Relaxed structures: P42/mnm IrO2(110) on P-6m2 NbN(10-10)

2 cells of IrO2(110) on 5 of NbN(10-10), with [001] along [1-21-6]; the film is strained by +4.3% and +1.7% in the plane and −0.9% along its normal. The learned potential PET-MAD placed the film on the substrate, for up to three pairs of terminations. DFT then relaxed up to 6 Å on each side of the interface, with the rest of the substrate held and the rest of the film rigid, and the same atoms of each slab alone.

The interface (16 Ir, 25 N, 25 Nb and 32 O atoms), relaxed in r2SCAN+rVV10:
98
Lattice="-5.7455 2.9481 0 -2.8728 -5.8961 0 0 0 38.4" pbc="T T F"
Nb -5.746 -2.95 7.228
Nb -2.873 -2.95 7.228
Nb -5.746 -0.002 7.228
Nb -2.873 -0.002 7.228
Nb 0 -0.002 7.228
N -4.311 -4.425 8.07
N -7.184 -1.477 8.07
N -4.311 -1.477 8.07
N -1.439 -1.477 8.07
N -4.311 1.471 8.07
Nb -2.874 -4.423 9.754
Nb -5.747 -1.475 9.754
Nb -2.874 -1.475 9.754
Nb -5.747 1.473 9.754
Nb -2.874 1.473 9.754
N -7.185 -2.949 10.615
N -4.312 -2.949 10.615
N -1.439 -2.949 10.615
N -4.312 -0.001 10.615
N -1.439 -0.001 10.615
Nb -5.745 -2.948 12.319
Nb -2.873 -2.948 12.319
Nb -5.745 0 12.319
Nb -2.873 0 12.319
Nb 0 0 12.319
N -4.309 -4.422 13.17
N -7.182 -1.474 13.17
N -4.309 -1.474 13.17
N -1.436 -1.474 13.17
N -4.309 1.474 13.17
Nb -2.872 -4.422 14.886
Nb -5.742 -1.47 14.871
Nb -2.87 -1.474 14.879
Nb -5.747 1.474 14.879
Nb -2.876 1.47 14.87
N -4.302 -2.969 15.712
N -7.188 -2.926 15.712
N -7.178 -0.03 15.724
N -4.309 -0.001 15.698
N -1.439 0.031 15.724
Nb -5.743 -2.946 17.477
Nb -2.878 -2.931 17.484
Nb -5.736 0.033 17.542
Nb -2.877 -0.035 17.544
Nb -5.736 2.933 17.484
N -4.323 -1.508 17.917
N -1.433 -1.474 17.88
N -4.288 1.508 17.912
N -4.318 -4.298 18.3
N -7.166 -1.597 18.3
O -2.838 -0.527 19.579
O -5.765 0.529 19.577
O -3.389 -5.571 20.522
Ir -4.323 -3.749 20.476
O -2.343 -3.274 20.524
Ir -7.155 -2.148 20.476
O -6.324 -4.071 20.597
O -5.154 -1.826 20.598
Ir -1.429 -1.474 20.678
Ir -4.303 0 20.734
O -2.822 -0.706 21.863
O -5.783 0.704 21.863
O -4.294 -3.66 22.483
O -7.184 -2.238 22.483
Ir -2.866 -4.423 23.695
Ir -5.739 -2.949 23.695
O -1.992 -2.592 23.747
O -4.861 -1.119 23.737
O -0.868 -0.357 23.747
O -3.744 1.118 23.737
Ir -2.861 -0.738 23.758
Ir -5.745 0.737 23.758
O -4.302 -3.687 24.907
O -7.175 -2.212 24.907
O -2.866 -0.736 25.668
O -5.739 0.739 25.668
O -3.424 -5.541 26.875
O -6.297 -4.067 26.875
Ir -4.301 -3.681 26.866
O -2.305 -3.296 26.864
Ir -7.173 -2.207 26.866
O -5.178 -1.822 26.864
Ir -1.428 -1.471 26.864
Ir -4.301 0.003 26.864
O -2.869 -0.743 28.042
O -5.742 0.731 28.042
O -4.296 -3.666 28.805
O -7.168 -2.192 28.805
Ir -2.856 -0.714 29.947
Ir -5.728 0.76 29.947
Ir -2.854 -4.398 30.04
Ir -5.727 -2.924 30.04
O -1.973 -2.565 30.08
O -4.846 -1.091 30.08
O -0.862 -0.337 30.078
O -3.735 1.137 30.078
O -4.291 -3.662 31.158
O -7.164 -2.188 31.158

The strained slab of P42/mnm IrO2(110) alone (16 Ir and 32 O atoms), relaxed in r2SCAN+rVV10:
48
Lattice="-5.7455 2.9481 0 -2.8728 -5.8961 0 0 0 25.6" pbc="T T F"
O -2.859 -0.732 6.954
O -5.731 0.743 6.954
O -3.416 -5.535 8.071
O -6.29 -4.061 8.071
O -2.303 -3.3 8.07
O -5.176 -1.827 8.07
Ir -1.423 -1.47 8.092
Ir -4.296 0.005 8.092
Ir -4.296 -3.681 8.171
Ir -7.169 -2.206 8.171
O -2.861 -0.735 9.297
O -5.733 0.739 9.297
O -4.299 -3.687 10.066
O -7.172 -2.212 10.066
Ir -2.863 -4.425 11.24
Ir -5.736 -2.951 11.24
O -1.985 -2.594 11.231
O -4.858 -1.12 11.231
Ir -2.863 -0.74 11.23
O -0.867 -0.36 11.232
Ir -5.735 0.735 11.23
O -3.739 1.114 11.232
O -4.301 -3.691 12.42
O -7.173 -2.216 12.42
O -2.865 -0.74 13.18
O -5.737 0.734 13.18
O -3.423 -5.545 14.387
O -6.296 -4.071 14.387
Ir -4.299 -3.685 14.378
O -2.303 -3.3 14.377
Ir -7.172 -2.211 14.378
O -5.176 -1.826 14.377
Ir -1.427 -1.475 14.377
Ir -4.3 -0.001 14.377
O -2.867 -0.747 15.555
O -5.74 0.727 15.555
O -4.294 -3.67 16.317
O -7.167 -2.196 16.317
Ir -2.854 -0.718 17.46
Ir -5.727 0.756 17.46
Ir -2.853 -4.402 17.552
Ir -5.726 -2.928 17.552
O -1.972 -2.569 17.593
O -4.845 -1.095 17.593
O -0.861 -0.341 17.59
O -3.733 1.133 17.59
O -4.29 -3.666 18.67
O -7.162 -2.192 18.67
